Relaxed structures: LaAgCdP2

One point defect at a time was put into LaAgCdP2: Cd-on-P antisite (next to 1 Ag, 3 Cd and 3 La); P-on-Cd antisite. The perfect cell has 30 atoms. Its lattice was held, and the atoms relaxed.

LaAgCdP2 (P3m1), relaxed in BLYP+D3 (SIESTA):
{"group": "P3m1", "cell": {"a": 4.33, "c": 7.059}, "sites": [["Ag", "1b", "1/3", "2/3", 0.655], ["Cd", "1c", "2/3", "1/3", 0.3895], ["La", "1a", 0, 0, 0.0042], ["P", "1b", "1/3", "2/3", 0.2528], ["P", "1c", "2/3", "1/3", 0.7752]]}

A neutral Cd-on-P antisite (next to 1 Ag, 3 Cd and 3 La) in LaAgCdP2 (P3m1), 30-atom cell, relaxed in r2SCAN (our DFT code):
{"group": "P31m", "cell": {"a": 7.458, "c": 14.035}, "sites": [["Ag", "1a", 0, 0, 0.1535], ["Ag", "1a", 0, 0, 0.6651], ["Ag", "2b", "1/3", "2/3", 0.1719], ["Ag", "2b", "1/3", "2/3", 0.6745], ["Cd", "1a", 0, 0, 0.3558], ["Cd", "3c", 0, 0.331, 0.8042], ["Cd", "3c", 0, 0.3525, 0.3077], ["La", "3c", 0, 0.6549, 0.5014], ["La", "3c", 0, 0.6631, 0.9999], ["P", "1a", 0, 0, 0.8737], ["P", "2b", "1/3", "2/3", 0.3736], ["P", "2b", "1/3", "2/3", 0.8733], ["P", "3c", 0, 0.3318, 0.6155], ["P", "3c", 0, 0.3329, 0.1163]]}

A neutral Cd-on-P antisite (next to 1 Ag, 3 Cd and 3 La) in LaAgCdP2 (P3m1), 30-atom cell, relaxed in PBEsol (our DFT code):
{"group": "P31m", "cell": {"a": 7.366, "c": 13.772}, "sites": [["Ag", "1a", 0, 0, 0.1568], ["Ag", "1a", 0, 0, 0.6681], ["Ag", "2b", "1/3", "2/3", 0.1693], ["Ag", "2b", "1/3", "2/3", 0.6744], ["Cd", "1a", 0, 0, 0.3598], ["Cd", "3c", 0, 0.3323, 0.8061], ["Cd", "3c", 0, 0.3536, 0.306], ["La", "3c", 0, 0.655, 0.5022], ["La", "3c", 0, 0.6643, 0.9987], ["P", "1a", 0, 0, 0.8732], ["P", "2b", "1/3", "2/3", 0.3728], ["P", "2b", "1/3", "2/3", 0.8733], ["P", "3c", 0, 0.3312, 0.6158], ["P", "3c", 0, 0.3325, 0.1152]]}

A neutral Cd-on-P antisite (next to 1 Ag, 3 Cd and 3 La) in LaAgCdP2 (P3m1), 30-atom cell, relaxed in BLYP+D3 (SIESTA):
{"group": "P31m", "cell": {"a": 7.5, "c": 14.117}, "sites": [["Ag", "1a", 0, 0, 0.158], ["Ag", "1a", 0, 0, 0.6483], ["Ag", "2b", "1/3", "2/3", 0.1741], ["Ag", "2b", "1/3", "2/3", 0.6776], ["Cd", "1a", 0, 0, 0.367], ["Cd", "3c", 0, 0.3249, 0.8053], ["Cd", "3c", 0, 0.3439, 0.3097], ["La", "3c", 0, 0.6487, 0.498], ["La", "3c", 0, 0.6625, 0.9986], ["P", "1a", 0, 0, 0.8771], ["P", "2b", "1/3", "2/3", 0.3729], ["P", "2b", "1/3", "2/3", 0.8742], ["P", "3c", 0, 0.3319, 0.6136], ["P", "3c", 0, 0.3328, 0.1155]]}

A neutral P-on-Cd antisite in LaAgCdP2 (P3m1), 30-atom cell, relaxed in r2SCAN (our DFT code):
{"group": "P31m", "cell": {"a": 7.458, "c": 14.035}, "sites": [["Ag", "3c", 0, 0.6643, 0.6729], ["Ag", "3c", 0, 0.6743, 0.1684], ["Cd", "1a", 0, 0, 0.8061], ["Cd", "2b", "1/3", "2/3", 0.2981], ["Cd", "2b", "1/3", "2/3", 0.804], ["La", "3c", 0, 0.3293, 0.5021], ["La", "3c", 0, 0.3304, 0.9992], ["P", "1a", 0, 0, 0.1068], ["P", "1a", 0, 0, 0.3342], ["P", "1a", 0, 0, 0.6176], ["P", "2b", "1/3", "2/3", 0.1132], ["P", "2b", "1/3", "2/3", 0.6129], ["P", "3c", 0, 0.665, 0.8709], ["P", "3c", 0, 0.6768, 0.3695]]}

A neutral P-on-Cd antisite in LaAgCdP2 (P3m1), 30-atom cell, relaxed in PBEsol (our DFT code):
{"group": "P31m", "cell": {"a": 7.366, "c": 13.772}, "sites": [["Ag", "3c", 0, 0.6672, 0.1698], ["Ag", "3c", 0, 0.668, 0.6713], ["Cd", "1a", 0, 0, 0.805], ["Cd", "2b", "1/3", "2/3", 0.3052], ["Cd", "2b", "1/3", "2/3", 0.8063], ["La", "3c", 0, 0.3306, 0.0003], ["La", "3c", 0, 0.337, 0.5005], ["P", "1a", 0, 0, 0.1143], ["P", "1a", 0, 0, 0.3128], ["P", "1a", 0, 0, 0.6122], ["P", "2b", "1/3", "2/3", 0.1153], ["P", "2b", "1/3", "2/3", 0.6152], ["P", "3c", 0, 0.6664, 0.8726], ["P", "3c", 0, 0.6958, 0.366]]}

A neutral P-on-Cd antisite in LaAgCdP2 (P3m1), 30-atom cell, relaxed in BLYP+D3 (SIESTA):
{"group": "P31m", "cell": {"a": 7.5, "c": 14.117}, "sites": [["Ag", "3c", 0, 0.6634, 0.674], ["Ag", "3c", 0, 0.6862, 0.1754], ["Cd", "1a", 0, 0, 0.808], ["Cd", "2b", "1/3", "2/3", 0.2991], ["Cd", "2b", "1/3", "2/3", 0.8051], ["La", "3c", 0, 0.3291, 0.499], ["La", "3c", 0, 0.3329, 0.9969], ["P", "1a", 0, 0, 0.1014], ["P", "1a", 0, 0, 0.3307], ["P", "1a", 0, 0, 0.6159], ["P", "2b", "1/3", "2/3", 0.1117], ["P", "2b", "1/3", "2/3", 0.61], ["P", "3c", 0, 0.6651, 0.8715], ["P", "3c", 0, 0.6716, 0.3705]]}
